Relaxed crystal structures

ScHf2N3 (P63/mmc), relaxed in r2SCAN:
{"group": "P6_3/mmc", "cell": {"a": 3.178, "c": 15.984}, "sites": [["Sc", "2a", 0, 0, 0], ["Hf", "4f", "1/3", "2/3", 0.6611], ["N", "2b", 0, 0, 0.25], ["N", "4f", "1/3", "2/3", 0.0838]]}

ScHf2N3 (P63mc), relaxed in r2SCAN:
{"group": "P6_3mc", "cell": {"a": 3.176, "c": 15.791}, "sites": [["Hf", "2a", 0, 0, 0], ["Hf", "2b", "1/3", "2/3", 0.6662], ["Sc", "2b", "1/3", "2/3", 0.3358], ["N", "2b", "1/3", "2/3", 0.089], ["N", "2a", 0, 0, 0.2482], ["N", "2b", "1/3", "2/3", 0.9136]]}
